Relaxed structures from a DFT study of these cases:
- an O vacancy with added N near the interface of amorphous HfO2 on amorphous InGa3Zn2O8
- an O vacancy near the interface of amorphous HfO2 on amorphous InGa3Zn2O8

They can include metastable forms and reference structures, such as a clean host or a free molecule. Learned potentials proposed many of the starting structures, and made any amorphous part.

A periodic cell (Ga30Hf40In10NO159Zn20, charge +1), relaxed in r2SCAN:
260
Lattice="11 0 0 0 11 0 0 0 25.96" pbc="T T T"
Ga 0.89 4.808 0.232
O 0.654 1.303 0.364
Ga 1.85 9.311 0.559
O 4.56 5.697 0.73
O 4.314 10.972 0.661
O 0.621 7.967 0.788
O 3.506 8.432 0.909
Zn 4.794 1.87 1.007
O 10.289 5.791 0.973
In 9.74 2.431 1.086
O 7.691 9.955 1.328
Zn 7.291 0.849 1.713
O 1.865 5.488 1.702
O 7.212 5.852 1.707
Zn 7.114 7.955 1.8
In 9.791 9.829 1.829
O 1.045 10.334 1.92
Ga 1.417 1.284 2.113
O 6.246 2.61 2.148
Zn 5.752 4.563 2.117
Ga 4.528 9.766 2.101
O 3.175 2.014 2.177
Ga 0.533 6.758 2.284
O 9.085 7.787 2.308
O 0.607 3.035 2.357
O 9.346 0.862 2.465
Ga 8.919 5.586 2.537
In 3.489 6.767 2.464
O 8.907 3.704 2.562
Zn 2.674 3.826 2.716
O 5.261 8.075 2.857
O 5.776 0.058 2.989
O 1.723 7.856 3.162
O 4.267 4.919 3.386
O 3.352 10.156 3.471
O 10.605 5.791 3.574
Zn 4.061 0.997 3.715
Zn 7.576 2.84 3.651
Ga 1.506 9.666 3.723
Ga 0.193 4.063 3.872
O 1.177 0.764 4.037
O 10.31 9.658 3.982
O 8.175 6.077 4.269
In 10.088 0.811 4.499
In 9.081 7.962 4.478
Ga 6.762 10.671 4.473
O 1.921 4.274 4.561
Ga 5.465 7.913 4.713
O 7.124 8.908 4.686
O 8.017 1.023 4.916
O 3.481 6.932 4.878
O 10.261 2.976 5.023
O 6.599 3.588 5.088
Ga 3.474 5.085 5.163
O 3.683 1.986 5.257
Ga 7.211 5.221 5.533
O 1.622 9.364 5.587
O 5.895 6.468 5.721
O 5.875 0.279 5.967
In 1.894 1.268 5.994
Ga 2.774 8.079 6.111
Zn 5.054 2.929 6.158
O 4.587 8.744 6.335
O 9.738 7.936 6.45
O 10.811 0.355 6.541
Zn 0.019 9.349 6.687
Ga 7.44 1.173 6.756
Ga 10.441 3.444 6.79
O 4.072 4.559 6.837
Ga 4.747 10.436 7.117
O 1.047 2.677 7.293
O 7.922 5.248 7.257
O 10.522 5.193 7.28
O 3.029 0.057 7.386
Zn 5.667 7.282 7.41
O 9.064 2.37 7.534
O 6.286 2.369 7.574
Ga 9.094 6.669 7.615
O 2.032 7.512 7.698
O 8.298 10.807 7.754
Ga 9.906 0.694 8.172
Zn 0.927 5.957 8.21
O 7.392 7.714 8.248
O 5.761 10.486 8.634
In 7.657 3.666 8.651
O 0.389 9.861 8.664
Ga 4.217 4.727 8.755
O 4.537 6.731 8.875
Ga 7.42 9.5 8.853
Ga 2.196 10.382 8.887
Zn 1.849 2.666 8.96
Zn 5.433 1.623 9.223
O 3.79 2.941 9.183
O 10.174 6.967 9.201
Ga 2.846 7.464 9.434
O 2.373 5.531 9.533
O 5.996 4.709 9.579
O 3.45 9.244 9.617
O 1.951 0.823 9.961
O 9.917 1.093 9.995
Ga 10.69 8.721 9.996
O 7.156 2.132 10.088
O 8.911 9.407 10.12
In 6.296 6.718 10.197
O 8.845 4.269 10.356
O 6.374 8.9 10.503
O 1.329 7.857 10.591
O 1.169 3.223 10.676
Ga 9.514 5.957 10.671
Ga 4.835 9.982 10.719
O 4.787 0.801 10.83
Ga 8.331 1.072 11.017
Zn 0.482 0.378 11.065
O 8.118 6.945 11.223
In 3.235 2.052 11.298
Ga 1.83 4.929 11.283
Zn 7.262 3.604 11.558
O 10.955 5.35 11.63
Ga 7.907 8.89 11.666
In 10.358 3.133 11.798
O 3.433 4.085 11.751
O 0.022 9.587 11.823
O 5.032 6.751 11.881
O 7.646 10.807 12.165
O 8.498 2.325 12.421
Ga 4.662 5.128 12.528
Ga 1.094 8.075 12.491
O 4.529 9.544 12.475
O 10.86 1.178 12.683
O 2.081 6.348 12.79
O 6.112 4.091 12.934
O 2.614 1 12.984
Zn 5.599 8.123 13.209
O 0.958 3.634 13.333
O 10.553 7.455 13.399
O 7.5 8.394 13.384
Zn 10.228 10.407 13.404
Zn 3.341 10.317 13.679
Hf 0.213 5.535 13.788
N 9.307 4.678 13.959
Hf 7.131 0.621 14.078
O 2.059 8.668 14.065
Hf 1.206 1.832 14.161
O 4.201 5.243 14.387
Zn 8.761 7.44 14.434
O 5.418 1.851 14.467
Hf 3.122 6.969 14.703
O 8.772 10.54 14.677
Hf 5.553 3.85 14.953
O 4.88 7.937 15.002
O 9.579 5.722 15.125
O 0.432 10.902 15.101
O 1.522 5.802 15.342
O 5.997 10.547 15.333
O 8.005 1.941 15.366
O 10.567 2.305 15.363
O 2.542 2.28 15.62
O 3.193 10.574 15.623
Hf 9.059 3.724 15.764
O 7.055 4.747 15.787
Hf 9.655 0.711 16.076
Hf 4.5 1.054 16.157
Hf 1.485 9.526 16.23
O 7.877 7.665 16.257
Hf 6.142 8.805 16.49
O 2.661 7.67 16.648
O 4.793 3.232 16.703
O 10.916 7.924 16.664
O 0.196 4.131 16.989
Hf 0.941 6.242 17.237
Hf 1.966 3.055 17.358
O 10.265 10.322 17.48
O 5.902 1.064 17.623
O 8.712 4.446 17.613
Hf 7.066 5.742 17.64
O 5.449 7.123 17.55
O 9.37 1.81 17.826
Hf 9.19 8.454 17.761
O 7.578 9.739 17.794
O 3.401 1.687 18.037
O 2.099 10.038 17.986
O 2.389 4.904 18.119
O 5.001 9.589 18.063
O 0.843 1.872 18.541
Hf 3.736 7.993 18.488
Hf 5.291 2.743 18.743
Hf 10.163 3.623 18.826
O 8.303 6.885 18.758
O 6.12 4.583 18.874
O 10.844 5.723 18.927
O 1.706 7.456 19.021
Hf 10.121 0.453 19.199
Hf 6.471 10.886 19.247
Hf 2.743 0.365 19.452
O 10.212 8.402 19.539
O 6.964 2.011 19.764
O 3.896 6.445 19.82
O 4.692 0.869 20.061
Hf 1.82 5.601 20.053
O 3.283 9.382 20.142
O 8.447 10.732 20.097
O 8.895 4.47 20.177
O 0.782 10.812 20.226
O 0.796 3.868 20.325
O 4.342 3.439 20.444
O 9.847 2.079 20.465
Hf 9.515 6.426 20.454
Hf 0.969 8.767 20.566
O 6.207 9.701 20.972
O 2.411 1.631 21.118
Hf 7.72 3.161 21.238
Hf 4.724 5.284 21.325
O 0.455 6.764 21.308
O 8.14 7.649 21.331
Hf 0.569 2.243 21.537
O 6.694 4.869 21.803
Hf 8.178 9.587 21.821
O 2.668 5.52 21.865
Hf 4.421 9.002 21.91
Hf 4.278 1.974 22.009
O 10.351 9.428 21.955
O 5.352 7.144 22.087
O 2.321 8.404 22.187
O 9.172 5.623 22.422
O 6.285 2.104 22.482
O 4.242 10.927 22.527
O 4.302 3.935 22.946
Hf 7.297 6.623 22.928
O 8.734 2.778 22.956
O 0.492 3.44 23.121
O 0.485 0.895 23.223
Hf 1.655 6.75 23.159
O 7.299 8.641 23.506
O 8.732 10.722 23.499
Hf 10.719 10.122 23.779
Hf 9.672 4.36 23.9
O 3.201 1.687 24.025
O 0.328 8.163 23.994
O 4.335 8.896 24.035
Hf 7.139 2.155 24.399
O 3.151 6.339 24.44
O 0.341 5.755 24.547
O 5.851 5.901 24.454
Hf 3.945 10.837 24.571
O 6.101 0.264 24.664
Hf 1.298 2.165 24.661
O 8.55 6.442 24.692
Hf 4.179 4.441 24.85
O 1.945 10.24 24.949
O 8.059 3.864 25.094
Hf 7.534 9.932 25.159
O 5.454 2.95 25.407
Hf 10.202 7.32 25.436
Hf 4.703 7.417 25.364
O 10.704 3.466 25.529
O 2.358 3.793 25.498
O 9.638 9.381 25.546
Zn 7.236 5.434 25.82
O 8.236 1.224 25.874
O 6.369 8.329 25.953

A periodic cell (Ga30Hf40In10NO159Zn20, charge +1, net moment 2 μB), relaxed in r2SCAN:
260
Lattice="11 0 0 0 11 0 0 0 25.96" pbc="T T T"
O 6.319 8.382 0.007
Ga 0.884 4.837 0.211
O 0.629 1.313 0.37
Ga 1.833 9.342 0.557
O 4.532 5.734 0.732
O 4.3 10.982 0.657
O 0.585 8.015 0.804
O 3.476 8.454 0.913
Zn 4.781 1.883 0.993
O 10.291 5.824 0.953
In 9.73 2.443 1.09
O 7.71 9.955 1.333
Zn 7.292 0.851 1.728
O 1.851 5.504 1.692
O 7.194 5.868 1.723
Zn 7.102 7.971 1.794
In 9.796 9.823 1.838
O 1.039 10.354 1.93
Ga 1.404 1.294 2.118
O 6.237 2.616 2.141
Zn 5.734 4.569 2.105
Ga 4.52 9.773 2.095
O 3.161 2.021 2.164
Ga 0.522 6.773 2.278
O 9.064 7.782 2.338
O 0.594 3.037 2.364
O 9.341 0.87 2.473
In 3.48 6.769 2.464
O 8.91 3.728 2.562
Ga 8.906 5.614 2.55
Zn 2.644 3.833 2.693
O 5.251 8.079 2.855
O 5.782 0.058 2.986
O 1.716 7.863 3.165
O 4.248 4.898 3.369
O 3.351 10.17 3.47
Zn 7.572 2.867 3.637
O 10.601 5.8 3.567
Zn 4.064 1.011 3.694
Ga 1.509 9.676 3.725
Ga 0.168 4.066 3.873
O 1.174 0.771 4.045
O 10.307 9.661 3.995
O 8.188 6.062 4.312
In 10.09 0.811 4.509
In 9.075 7.961 4.497
Ga 6.766 10.674 4.476
O 1.901 4.258 4.556
Ga 5.479 7.891 4.703
O 7.122 8.907 4.69
O 8.029 1.014 4.937
O 3.485 6.899 4.857
O 10.242 2.975 5.029
O 6.599 3.595 5.075
Ga 3.465 5.05 5.143
O 3.691 2.002 5.235
Ga 7.227 5.202 5.585
O 1.619 9.354 5.585
O 5.914 6.464 5.738
O 5.884 0.281 5.969
In 1.901 1.307 5.984
Zn 5.077 2.912 6.142
Ga 2.762 8.051 6.072
O 4.571 8.727 6.297
O 9.743 7.931 6.466
O 10.833 0.375 6.569
Zn 0.007 9.368 6.67
Ga 7.475 1.163 6.778
Ga 10.427 3.429 6.797
O 4.068 4.541 6.817
Ga 4.735 10.414 7.071
O 1.065 2.715 7.29
O 7.944 5.186 7.313
O 10.533 5.186 7.252
O 3.037 0.078 7.365
Zn 5.66 7.309 7.406
O 6.303 2.366 7.551
O 9.1 2.355 7.597
Ga 9.113 6.629 7.606
O 2.033 7.478 7.664
O 8.343 10.792 7.773
Ga 9.941 0.688 8.237
Zn 0.956 5.919 8.165
O 7.414 7.681 8.236
O 5.769 10.379 8.577
Ga 4.248 4.713 8.712
O 0.387 9.865 8.666
In 7.656 3.605 8.779
Ga 7.453 9.467 8.832
O 4.547 6.729 8.868
Ga 2.195 10.397 8.856
Zn 1.842 2.668 8.96
Zn 5.516 1.491 9.146
O 3.804 2.924 9.152
O 10.203 6.925 9.197
Ga 2.848 7.451 9.389
O 5.986 4.688 9.529
O 2.385 5.52 9.519
O 3.438 9.227 9.544
O 7.249 1.902 9.928
O 1.981 0.82 9.963
Ga 10.703 8.701 9.983
O 10.003 1.086 10.101
In 6.354 6.672 10.143
O 8.934 9.392 10.121
O 8.855 4.177 10.512
O 6.42 8.859 10.49
O 1.34 7.845 10.58
Ga 4.849 9.898 10.649
O 1.232 3.227 10.705
Ga 9.571 5.89 10.651
O 4.853 0.709 10.754
Ga 8.318 0.995 11.004
Zn 0.588 0.349 11.155
In 3.394 2.081 11.156
O 8.174 6.885 11.19
Ga 1.876 4.956 11.274
O 10.988 5.305 11.659
Ga 7.943 8.855 11.668
In 10.471 2.975 11.813
O 3.442 4.077 11.8
O 0.031 9.578 11.828
O 5.211 6.601 11.89
Zn 7.692 3.926 12.239
O 7.688 10.762 12.227
O 4.443 9.33 12.349
O 8.54 2.137 12.507
Ga 4.799 4.995 12.54
Ga 1.12 8.08 12.47
O 2.041 6.331 12.789
O 2.952 1.076 12.904
O 0.153 1.188 12.861
O 6.043 3.796 13.116
Zn 5.672 8.057 13.15
N 9.145 4.66 13.407
O 10.567 7.44 13.392
O 7.574 8.308 13.363
Zn 10.285 10.426 13.429
O 0.856 3.616 13.501
Zn 3.431 10.278 13.567
Hf 0.213 5.539 13.815
O 2.106 8.649 14.019
Hf 7.4 0.846 14.068
Hf 1.73 1.945 14.18
O 4.244 5.294 14.33
Zn 8.954 7.582 14.488
Hf 3.139 6.94 14.664
O 8.819 10.709 14.753
O 5.732 1.866 14.945
O 4.903 7.916 14.933
O 0.271 10.5 15.094
O 8.618 2.205 15.247
Hf 5.278 3.806 15.206
O 6.151 10.469 15.2
O 1.601 5.709 15.297
O 3.123 2.892 15.434
O 3.011 10.87 15.38
O 9.997 5.821 15.527
O 7.042 4.886 15.666
O 0.699 1.834 15.91
Hf 8.886 4.124 15.888
Hf 9.956 0.801 16.11
O 8.016 7.837 16.14
Hf 1.52 9.414 16.147
Hf 4.726 0.562 16.281
Hf 6.191 8.729 16.343
O 2.673 7.658 16.568
O 10.94 8.023 16.745
O 10.936 4.003 16.973
Hf 0.624 6.116 17.036
Hf 1.899 2.964 17.186
O 5.248 3.972 17.204
O 4.739 9.761 17.44
O 9.989 10.353 17.543
O 5.461 7.19 17.589
O 6.047 1.155 17.705
O 3.512 1.752 17.838
O 8.394 4.246 17.752
Hf 9.08 8.454 17.803
O 9.556 1.821 17.881
Hf 6.728 5.573 17.862
O 2.102 10.086 17.882
O 2.14 4.84 17.979
O 7.352 9.577 17.993
Hf 3.64 8.077 18.405
O 1.065 1.793 18.668
O 8.183 6.782 18.694
Hf 5.276 2.766 18.873
Hf 10.126 3.604 18.904
O 10.737 5.721 18.87
O 1.666 7.532 19.02
Hf 10.168 0.433 19.257
Hf 2.699 0.46 19.339
Hf 6.563 10.994 19.347
O 6.101 4.7 19.514
O 3.835 6.407 19.637
O 10.104 8.367 19.577
O 6.977 2.072 19.857
Hf 1.796 5.634 19.916
O 4.676 0.914 19.994
O 3.459 9.421 20.005
O 8.877 4.465 20.233
O 0.831 10.716 20.182
O 8.468 10.793 20.154
O 0.754 3.908 20.32
Hf 9.444 6.438 20.443
O 9.908 2.065 20.485
O 4.16 3.411 20.45
Hf 0.897 8.721 20.555
O 6.221 9.772 20.993
O 2.387 1.562 21.148
Hf 4.737 5.305 21.199
Hf 7.636 3.273 21.333
O 0.398 6.735 21.278
O 8.084 7.659 21.336
Hf 0.6 2.304 21.547
O 2.67 5.578 21.742
Hf 4.414 9.034 21.856
Hf 8.173 9.597 21.856
Hf 4.214 2.001 22.046
O 6.631 4.886 22.025
O 5.318 7.17 21.999
O 10.32 9.441 21.963
O 2.32 8.41 22.082
O 9.125 5.647 22.441
O 6.231 2.132 22.519
O 4.237 10.946 22.521
O 4.243 3.97 22.919
O 8.704 2.807 22.98
Hf 7.26 6.652 22.959
O 0.488 3.48 23.14
Hf 1.661 6.744 23.086
O 0.459 0.93 23.232
O 7.263 8.68 23.519
O 8.727 10.742 23.515
Hf 10.723 10.145 23.783
Hf 9.655 4.387 23.914
O 3.185 1.699 24.026
O 0.369 8.187 23.969
O 4.298 8.903 24.008
Hf 7.111 2.185 24.424
O 3.132 6.354 24.401
O 0.34 5.776 24.514
O 5.825 5.957 24.477
Hf 3.941 10.839 24.559
O 6.086 0.286 24.677
Hf 1.281 2.18 24.674
O 8.535 6.491 24.714
Hf 4.159 4.478 24.813
O 1.926 10.271 24.947
O 8.051 3.892 25.123
Hf 7.529 9.961 25.17
O 5.432 2.988 25.406
Hf 10.224 7.342 25.404
Hf 4.665 7.45 25.369
O 10.695 3.487 25.536
O 2.349 3.814 25.49
O 9.642 9.395 25.531
Zn 7.223 5.468 25.83
O 8.215 1.239 25.886

A periodic cell (Ga30Hf40In10NO159Zn20, charge +4, net moment 1 μB), relaxed in r2SCAN:
260
Lattice="11 0 0 0 11 0 0 0 25.96" pbc="T T T"
O 6.363 8.374 0.005
Ga 0.898 4.91 0.193
O 0.644 1.437 0.498
Ga 1.868 9.393 0.577
O 4.581 5.745 0.74
O 4.448 10.943 0.654
O 0.614 8.062 0.826
O 3.495 8.461 0.917
Zn 4.876 1.854 0.966
O 10.328 5.864 0.967
In 9.722 2.413 1.056
O 7.748 9.947 1.358
O 1.901 5.593 1.653
O 7.282 5.855 1.728
Zn 7.332 0.823 1.808
Zn 7.183 7.954 1.796
In 9.827 9.828 1.906
O 1.046 10.384 1.949
Zn 5.789 4.571 2.03
O 3.253 1.961 2.116
O 6.292 2.616 2.129
Ga 4.615 9.765 2.111
Ga 1.46 1.329 2.214
Zn 2.747 3.847 2.349
Ga 0.559 6.816 2.307
In 3.535 6.8 2.439
O 9.151 7.786 2.371
O 9.373 0.879 2.527
O 8.992 3.694 2.519
O 0.89 3.151 2.608
Ga 9.015 5.564 2.551
O 5.366 8.083 2.807
O 5.862 0.046 3.081
O 4.233 4.741 3.297
O 1.75 7.868 3.253
O 3.397 10.152 3.439
Zn 7.613 2.942 3.577
O 10.709 5.776 3.597
Zn 4.114 0.997 3.676
Ga 1.54 9.707 3.719
O 1.225 0.742 4.09
Ga 0.433 4.146 4.114
O 10.371 9.635 4.075
O 8.288 5.995 4.309
In 9.161 7.895 4.54
In 10.139 0.825 4.559
Ga 6.815 10.594 4.573
O 3.748 6.885 4.664
Ga 5.602 7.791 4.661
O 7.203 8.823 4.734
O 8.119 0.84 5.104
O 10.404 2.961 5.118
Ga 3.778 5.009 5.104
O 6.79 3.495 5.152
O 1.941 4.629 5.169
O 3.752 1.881 5.281
Ga 7.4 5.133 5.63
O 1.756 9.424 5.596
O 6.004 6.323 5.693
Ga 2.86 8.012 5.818
O 5.946 0.141 6.119
In 1.997 1.098 6.063
Zn 5.245 2.699 6.107
O 4.647 8.62 6.303
O 9.867 7.791 6.517
O 10.848 0.293 6.615
Zn 0.081 9.286 6.592
O 4.347 4.366 6.769
Ga 7.55 0.983 6.898
Ga 10.575 3.197 6.934
Zn 1.71 5.069 7.087
O 2.148 7.108 7.234
Ga 4.745 10.262 7.15
O 1.272 2.57 7.366
O 10.798 4.96 7.385
O 8.144 5.179 7.357
Zn 5.814 7.206 7.354
O 3.077 10.946 7.521
O 6.416 2.245 7.638
Ga 9.61 6.358 7.633
O 9.219 2.198 7.742
O 8.314 10.672 8.028
Ga 10.007 0.465 8.336
O 7.28 7.636 8.487
In 7.79 3.537 8.703
Ga 4.417 4.442 8.681
O 0.313 9.773 8.652
O 4.687 6.49 8.769
O 5.65 10.262 8.775
O 2.56 4.914 8.905
Ga 2.937 7.022 8.876
Ga 2.132 10.329 8.984
Zn 1.984 2.584 9.143
Ga 7.39 9.352 9.102
Zn 5.544 1.352 9.259
O 4.021 2.687 9.389
O 10.077 6.912 9.413
O 3.238 8.964 9.64
O 6.13 4.506 9.682
Ga 10.539 8.658 9.983
O 2.02 0.783 10.089
O 7.28 1.848 10.087
In 6.333 6.613 10.213
O 9.983 0.885 10.251
O 0.619 3.495 10.292
O 1.853 6.87 10.336
O 8.851 9.365 10.395
O 8.788 4.149 10.586
Ga 4.775 9.807 10.593
Ga 1.548 5.046 10.681
O 6.347 8.806 10.815
Ga 9.454 5.859 10.87
O 5.048 0.555 11.057
Ga 8.261 0.657 11.074
O 0.774 9.194 11.296
Zn 0.745 0.166 11.366
In 3.78 2.154 11.505
In 10.163 2.704 11.513
Zn 6.917 3.348 11.47
O 8.015 6.762 11.508
Ga 2.342 8.19 11.568
O 2.812 4.13 11.723
O 4.891 6.504 11.752
O 10.956 5.735 11.959
Ga 8.012 8.636 12.105
O 3.841 9.16 12.199
O 8.23 2.114 12.503
Ga 4.179 5.033 12.48
O 7.936 10.594 12.534
O 5.327 3.526 12.607
O 0.043 1.063 12.895
O 2.173 6.887 12.911
O 2.974 0.95 12.963
Zn 5.269 7.891 13.013
O 9.752 8.414 13.085
N 0.026 3.859 13.425
Zn 9.932 10.252 13.616
O 1.126 3.632 13.679
Hf 0.078 6.974 13.673
O 7.004 8.238 13.655
Zn 3.967 10.291 13.784
Hf 7.347 0.993 14.117
O 4.032 5.324 14.348
Hf 1.656 1.111 14.431
Zn 7.854 6.827 14.54
O 9.581 5.945 14.633
O 1.283 8.436 14.569
Hf 2.88 7.027 14.815
O 7.116 4.911 14.868
O 4.514 8.198 14.859
O 5.669 10.617 14.927
O 5.762 2.041 14.951
Hf 5.401 3.986 15.042
O 0.176 10.733 15.112
O 8.532 10.805 15.121
O 8.622 2.372 15.174
O 1.176 5.885 15.209
O 2.782 10.717 15.408
O 3.046 2.379 15.515
Hf 8.999 4.298 15.679
O 0.47 2.119 15.787
Hf 9.812 0.991 16.185
Hf 4.499 0.863 16.272
Hf 5.979 8.922 16.26
O 7.594 7.571 16.396
Hf 1.032 9.402 16.4
O 2.382 7.647 16.751
O 10.597 7.898 16.771
O 10.781 4.263 16.888
O 5.348 4.178 17.006
Hf 1.797 2.986 17.128
Hf 0.727 6.209 17.159
O 8.206 4.632 17.39
O 4.645 9.975 17.412
O 5.212 7.41 17.504
O 10.175 10.384 17.519
O 5.921 1.322 17.622
Hf 8.888 8.503 17.848
O 7.286 9.788 17.815
O 3.424 1.924 17.949
O 9.374 1.917 17.927
Hf 6.647 5.904 17.864
O 2.102 4.845 17.99
O 2.061 10.072 17.978
Hf 3.494 8.258 18.438
O 0.917 1.856 18.538
Hf 5.25 2.973 18.81
Hf 10.089 3.714 18.898
O 10.678 5.785 18.91
O 8.032 6.961 18.888
O 1.532 7.59 19.074
Hf 6.473 0.141 19.295
Hf 10.101 0.503 19.279
Hf 2.675 0.525 19.389
O 5.937 4.936 19.415
O 10.009 8.467 19.569
O 3.723 6.566 19.685
O 6.911 2.227 19.797
O 4.659 1.013 19.986
Hf 1.74 5.707 19.995
O 8.729 4.53 20.055
O 3.418 9.569 20.051
O 8.386 10.867 20.109
O 0.763 10.841 20.228
O 0.673 3.95 20.308
O 4.163 3.501 20.435
O 9.856 2.151 20.494
Hf 9.398 6.473 20.476
Hf 0.788 8.811 20.61
O 6.178 9.832 20.925
O 2.358 1.671 21.13
Hf 4.706 5.401 21.182
O 0.347 6.803 21.324
Hf 7.663 3.317 21.359
O 8.113 7.717 21.419
Hf 0.552 2.344 21.598
O 2.624 5.611 21.779
O 6.612 4.941 21.947
Hf 4.392 9.103 21.87
Hf 8.088 9.665 21.86
Hf 4.224 2.08 22.031
O 5.305 7.231 22.02
O 10.265 9.503 21.969
O 2.293 8.475 22.068
O 9.075 5.553 22.366
O 4.236 0.017 22.521
O 6.251 2.191 22.492
O 4.255 4.03 22.903
O 8.735 2.819 22.996
Hf 7.233 6.68 22.965
Hf 1.675 6.824 23.124
O 0.522 3.517 23.177
O 0.437 0.977 23.278
O 7.207 8.732 23.517
O 8.684 10.797 23.512
Hf 10.667 10.198 23.792
Hf 9.664 4.428 23.937
O 3.201 1.775 24.031
O 0.388 8.27 24
O 4.272 8.959 24.022
Hf 7.144 2.191 24.418
O 3.147 6.385 24.418
O 0.344 5.837 24.509
O 5.842 5.974 24.479
O 6.105 0.331 24.641
Hf 3.969 10.907 24.568
Hf 1.307 2.203 24.729
O 8.588 6.496 24.659
Hf 4.184 4.497 24.806
O 1.956 10.409 25.019
O 8.074 3.906 25.134
Hf 7.519 9.987 25.195
O 5.463 3.011 25.393
Hf 10.237 7.401 25.429
Hf 4.683 7.496 25.365
O 9.623 9.425 25.521
O 10.717 3.534 25.558
O 2.377 3.846 25.554
Zn 7.264 5.506 25.823
O 8.22 1.234 25.906
